Relaxed structures: P63/mmc Zr(0001) on P63/mmc Nb2AlC(0001)

1 cell of Zr(0001) on 1 of Nb2AlC(0001), with [2-1-10] along [11-20]; the film is strained by −4.3% and −4.3% in the plane and +3.2% along its normal. The learned potential PET-MAD placed the film on the substrate, for up to three pairs of terminations. DFT then relaxed up to 6 Å on each side of the interface, with the rest of the substrate held and the rest of the film rigid, and the same atoms of each slab alone.

The interface (Al2C2Nb4Zr5), relaxed in r2SCAN+rVV10:
13
Lattice="3.0966 0 0 -1.5483 2.6817 0 0 0 38.4" pbc="T T F"
Al 0.005 1.786 6.827
Nb 1.547 0.892 9.042
C 3.096 0 10.278
Nb 0 1.788 11.531
Al 1.548 0.894 13.762
Nb 0.018 1.78 16
C -1.513 2.665 17.261
Nb 1.606 0.865 18.497
Zr -0.37 2.008 21.108
Zr 2.716 0.236 23.776
Zr -0.199 1.924 26.498
Zr 2.892 0.132 29.163
Zr -0.234 1.915 31.65

The strained slab of P63/mmc Zr(0001) alone (Zr5), relaxed in r2SCAN+rVV10:
5
Lattice="3.0966 0 0 -1.5483 2.6817 0 0 0 24" pbc="T T F"
Zr -0.045 1.734 6.785
Zr 3.058 0.056 9.29
Zr 0.045 1.804 12.004
Zr 0.039 0.013 14.668
Zr 0.01 1.796 17.156

The interface (Al2C2Nb4Zr5), relaxed in r2SCAN+rVV10:
13
Lattice="3.0966 0 0 -1.5483 2.6817 0 0 0 38.4" pbc="T T F"
Nb 0.003 1.786 6.977
C -1.546 2.679 8.147
Nb 1.553 0.893 9.399
Al 0 1.788 11.635
Nb 1.56 0.887 13.868
C -1.544 2.679 15.119
Nb -0.002 1.788 16.355
Al 1.554 0.889 18.607
Zr 0.006 1.781 21.023
Zr 3.06 0.016 23.633
Zr 0.019 1.772 26.347
Zr -1.535 2.662 29.011
Zr -0.016 1.763 31.499
